Relaxed structures: amorphous Sr0.6P0.4O1.6 on 4H-SiC

The learned potential PET-MAD made the insulator by melting and quenching. DFT then relaxed each cell, the stacks only partly.

A periodic stack with two interfaces, and hydrogen caps where the channel is cut (C120H24O76P16Si120Sr24), relaxed in r2SCAN:
380
Lattice="9.2284 5.328 0 -9.2284 5.328 0 0 0 48.1125" pbc="T T T"
Si 1.564 2.669 0.075
Si -6.137 5.33 0.129
Si 6.169 5.3 0.131
Si -1.521 7.965 0.136
Si -0.01 10.628 0.071
Si -4.605 7.983 0.161
C 0.01 1.762 0.57
C -4.6 4.436 0.575
C -1.559 4.399 0.596
C 1.558 4.432 0.607
C 4.621 4.432 0.632
C -3.067 7.09 0.64
C 0.021 7.08 0.584
C 3.073 7.107 0.564
C 6.124 7.083 0.596
C 1.539 9.759 0.592
C -6.148 7.101 0.723
C -1.522 9.749 0.719
Si 0 1.778 2.505
Si -4.605 4.431 2.486
Si -1.547 4.429 2.48
Si 1.542 4.443 2.498
Si 4.61 4.447 2.529
Si -3.071 7.094 2.534
Si 0.013 7.095 2.494
Si 3.074 7.105 2.46
Si 6.139 7.107 2.493
Si 1.54 9.758 2.513
Si 3.076 1.777 2.576
Si -1.534 9.766 2.574
C -1.538 0.888 3.142
C 1.538 0.888 3.142
C -6.152 3.552 3.142
C -3.076 3.552 3.142
C 0 3.552 3.142
C 3.076 3.552 3.142
C 6.152 3.552 3.142
C -4.614 6.216 3.142
C -1.538 6.216 3.142
C 1.538 6.216 3.142
C 4.614 6.216 3.142
C 0 8.88 3.142
Si -1.538 0.888 5.036
Si 1.538 0.888 5.036
Si -6.152 3.552 5.036
Si -3.076 3.552 5.036
Si 0 3.552 5.036
Si 3.076 3.552 5.036
Si 6.152 3.552 5.036
Si -4.614 6.216 5.036
Si -1.538 6.216 5.036
Si 1.538 6.216 5.036
Si 4.614 6.216 5.036
Si 0 8.88 5.036
C -3.076 1.776 5.666
C 0 1.776 5.666
C 3.076 1.776 5.666
C -7.69 4.44 5.666
C -4.614 4.44 5.666
C -1.538 4.44 5.666
C 1.538 4.44 5.666
C 4.614 4.44 5.666
C 7.69 4.44 5.666
C -3.076 7.104 5.666
C 0 7.104 5.666
C 3.076 7.104 5.666
Si -3.076 1.776 7.554
Si 0 1.776 7.554
Si 3.076 1.776 7.554
Si -7.69 4.44 7.554
Si -4.614 4.44 7.554
Si -1.538 4.44 7.554
Si 1.538 4.44 7.554
Si 4.614 4.44 7.554
Si 7.69 4.44 7.554
Si -3.076 7.104 7.554
Si 0 7.104 7.554
Si 3.076 7.104 7.554
C 0 0 8.178
C -4.614 2.664 8.178
C -1.538 2.664 8.178
C 1.538 2.664 8.178
C 4.614 2.664 8.178
C -6.152 5.328 8.178
C -3.076 5.328 8.178
C 0 5.328 8.178
C 3.076 5.328 8.178
C 6.152 5.328 8.178
C -1.538 7.992 8.178
C 1.538 7.992 8.178
Si 0 0 10.071
Si -4.614 2.664 10.071
Si -1.538 2.664 10.071
Si 1.538 2.664 10.071
Si 4.614 2.664 10.071
Si -6.152 5.328 10.071
Si -3.076 5.328 10.071
Si 0 5.328 10.071
Si 3.076 5.328 10.071
Si 6.152 5.328 10.071
Si -1.538 7.992 10.071
Si 1.538 7.992 10.071
C -3.076 1.776 10.702
C 0 1.776 10.702
C 3.076 1.776 10.702
C -7.69 4.44 10.702
C -4.614 4.44 10.702
C -1.538 4.44 10.702
C 1.538 4.44 10.702
C 4.614 4.44 10.702
C 7.69 4.44 10.702
C -3.076 7.104 10.702
C 0 7.104 10.702
C 3.076 7.104 10.702
H -3.076 1.776 11.772
H 0 1.776 11.772
H 3.076 1.776 11.772
H -7.69 4.44 11.772
H -4.614 4.44 11.772
H -1.538 4.44 11.772
H 1.538 4.44 11.772
H 4.614 4.44 11.772
H 7.69 4.44 11.772
H -3.076 7.104 11.772
H 0 7.104 11.772
H 3.076 7.104 11.772
H -3.076 1.776 15.632
H 0 1.776 15.632
H 3.076 1.776 15.632
H -7.69 4.44 15.632
H -4.614 4.44 15.632
H -1.538 4.44 15.632
H 1.538 4.44 15.632
H 4.614 4.44 15.632
H 7.69 4.44 15.632
H -3.076 7.104 15.632
H 0 7.104 15.632
H 3.076 7.104 15.632
C -3.076 1.776 16.702
C 0 1.776 16.702
C 3.076 1.776 16.702
C -7.69 4.44 16.702
C -4.614 4.44 16.702
C -1.538 4.44 16.702
C 1.538 4.44 16.702
C 4.614 4.44 16.702
C 7.69 4.44 16.702
C -3.076 7.104 16.702
C 0 7.104 16.702
C 3.076 7.104 16.702
Si 0 0 17.333
Si -4.614 2.664 17.333
Si -1.538 2.664 17.333
Si 1.538 2.664 17.333
Si 4.614 2.664 17.333
Si -6.152 5.328 17.333
Si -3.076 5.328 17.333
Si 0 5.328 17.333
Si 3.076 5.328 17.333
Si 6.152 5.328 17.333
Si -1.538 7.992 17.333
Si 1.538 7.992 17.333
C 0 0 19.227
C -4.614 2.664 19.227
C -1.538 2.664 19.227
C 1.538 2.664 19.227
C 4.614 2.664 19.227
C -6.152 5.328 19.227
C -3.076 5.328 19.227
C 0 5.328 19.227
C 3.076 5.328 19.227
C 6.152 5.328 19.227
C -1.538 7.992 19.227
C 1.538 7.992 19.227
Si -3.076 1.776 19.85
Si 0 1.776 19.85
Si 3.076 1.776 19.85
Si -7.69 4.44 19.85
Si -4.614 4.44 19.85
Si -1.538 4.44 19.85
Si 1.538 4.44 19.85
Si 4.614 4.44 19.85
Si 7.69 4.44 19.85
Si -3.076 7.104 19.85
Si 0 7.104 19.85
Si 3.076 7.104 19.85
C -3.076 1.776 21.738
C 0 1.776 21.738
C 3.076 1.776 21.738
C -7.69 4.44 21.738
C -4.614 4.44 21.738
C -1.538 4.44 21.738
C 1.538 4.44 21.738
C 4.614 4.44 21.738
C 7.69 4.44 21.738
C -3.076 7.104 21.738
C 0 7.104 21.738
C 3.076 7.104 21.738
Si -1.538 0.888 22.368
Si 1.538 0.888 22.368
Si -6.152 3.552 22.368
Si -3.076 3.552 22.368
Si 0 3.552 22.368
Si 3.076 3.552 22.368
Si 6.152 3.552 22.368
Si -4.614 6.216 22.368
Si -1.538 6.216 22.368
Si 1.538 6.216 22.368
Si 4.614 6.216 22.368
Si 0 8.88 22.368
C -1.538 0.888 24.262
C 1.538 0.888 24.262
C -6.152 3.552 24.262
C -3.076 3.552 24.262
C 0 3.552 24.262
C 3.076 3.552 24.262
C 6.152 3.552 24.262
C -4.614 6.216 24.262
C -1.538 6.216 24.262
C 1.538 6.216 24.262
C 4.614 6.216 24.262
C 0 8.88 24.262
Si -0.012 1.78 24.847
Si -4.622 4.432 24.835
Si 3.075 1.776 24.864
Si -1.543 4.444 24.895
Si 1.535 4.45 24.897
Si -3.079 7.114 24.902
Si -0.006 7.106 24.894
Si 3.078 7.107 24.913
Si 6.145 7.096 24.932
Si -1.532 9.761 24.944
Si 1.538 9.764 24.865
Si 4.621 4.449 24.95
C -0.046 1.818 26.705
C -4.647 4.441 26.675
C -7.694 4.457 26.703
C 3.053 1.784 26.784
C -1.568 4.462 26.784
C 4.611 4.457 26.847
C -3.109 7.115 26.804
C -0.013 7.104 26.767
C 3.05 7.129 26.802
C 6.133 7.097 26.846
C 1.517 4.472 26.905
C -1.507 9.76 26.879
Si 1.491 2.66 27.116
Si -4.64 2.685 27.345
Si -6.19 5.317 27.288
Si -3.137 5.322 27.285
Si 0.076 0.075 27.411
Si -0.069 5.369 27.43
Si -1.545 7.948 27.415
Si 1.5 8.049 27.431
Si -1.56 2.684 27.476
Si 4.581 2.689 27.518
Si 3.106 5.385 27.541
Si 6.177 5.31 27.58
O 0.397 0.391 28.925
O -3.431 5.166 28.941
O -1.495 2.742 29.04
O -5.965 5.228 28.963
O 1.375 8.208 28.999
O 4.474 2.588 29.094
O -4.714 3.031 29.056
O -0.241 5.527 29.105
O 3.127 5.535 29.135
O -1.535 7.664 29.124
O 6.293 5.202 29.185
P -4.713 4.547 29.559
P -0.965 6.507 30.098
Sr -0.605 9.739 30.402
Sr 4.558 4.304 30.626
Sr 2.486 7.277 30.803
O -2.039 5.873 30.935
O -4.716 4.557 31.043
O -0.007 7.181 31.069
Sr -2.238 3.067 31.157
O -0.107 4.047 31.75
O 1.43 9.503 32.04
O 2.338 4.891 32.068
O -1.295 0.748 32.396
P 1.174 3.989 32.562
O 6.033 4.401 32.746
O 4.388 7.349 32.711
O 1.645 2.542 32.774
Sr -6.069 5.923 32.937
O -0.841 9.061 33.195
P 7.293 5.009 33.277
Sr -1.082 6.241 33.305
P 0.798 9.145 33.368
O -2.717 3.049 33.74
P -4.231 2.787 33.913
O 1.104 7.74 33.853
O 0.731 4.567 33.966
O -4.957 4.13 34.145
Sr 2.756 5.925 34.304
Sr -0.312 2.205 34.434
O -8.185 4.924 34.391
O 7.321 5.421 34.754
O -3.027 6.698 34.958
O -5.927 6.844 35.222
O 4.704 7.247 35.184
O 3.393 4.016 35.81
O -0.847 7.01 36.114
P 2.876 2.608 36.207
O 1.312 2.598 36.315
P -2.394 7.131 36.265
Sr -0.288 9.424 36.301
Sr -4.792 4.94 36.466
Sr 5.388 5.397 36.544
O -2.649 8.599 36.736
O -2.835 6.202 37.43
O 3.404 2.215 37.626
O 1.21 8.191 37.76
O -1.83 1.457 37.855
O -3.593 3.288 38.073
Sr -0.309 6.281 38.42
O -6.316 4.556 38.549
O 0.426 10.395 38.622
Sr 1.053 2.278 38.709
P -2.329 2.685 38.674
P 1.514 9.283 38.81
O -1.157 3.703 38.879
O 4.363 5.286 38.886
O 1.79 4.84 38.964
Sr -3.893 7.228 39.416
P 3.138 4.823 39.662
Sr 7.347 5.023 39.738
O -1.621 7.87 39.936
O -2.684 2.163 40.108
Sr -5.137 3.022 40.154
O 1.497 8.659 40.208
O 3.379 3.479 40.352
O -3.646 4.967 40.793
O 2.97 6.007 40.81
O 0.323 2.065 41.385
Sr -1.474 3.933 41.514
O 8.294 5.231 41.892
Sr -0.232 8.053 41.917
O -5.736 4.955 42.19
P -4.265 5.385 42.155
O -4.157 6.925 42.249
Sr 2.619 2.335 42.394
P 3.07 6.075 42.429
P -0.275 1.136 42.525
O 4.527 6.308 42.752
O 2.242 7.311 42.847
O 2.467 4.792 42.976
O -1.317 2.055 43.25
O -3.486 4.691 43.299
O 0.884 0.708 43.434
O -0.854 6.119 43.42
Sr -6.637 4.236 44.477
O -5.845 6.993 44.547
Sr -2.876 7.055 44.466
O -1.696 9.554 44.486
Sr 5.803 6.702 44.796
Sr -1.513 4.183 44.949
Sr 1.416 6.088 44.973
P -6.06 7.131 46.006
P -1.528 9.653 45.957
O -4.637 2.733 46.337
O -1.639 2.405 46.435
O 3.186 5.292 46.407
O -3.007 5.494 46.398
O 1.54 8.12 46.352
O 1.88 2.522 46.479
O 6.418 5.046 46.545
O -0.026 5.159 46.488
O -6.165 5.651 46.549
O -1.57 8.202 46.545
O -0.276 10.402 46.483
O -4.794 7.833 46.58
Si 4.588 7.992 47.945
Si -1.574 2.615 48.018
Si -3.055 5.324 47.996
Si 3.096 5.339 47.992
Si 1.559 7.985 47.964
Si -0.014 5.268 48.079
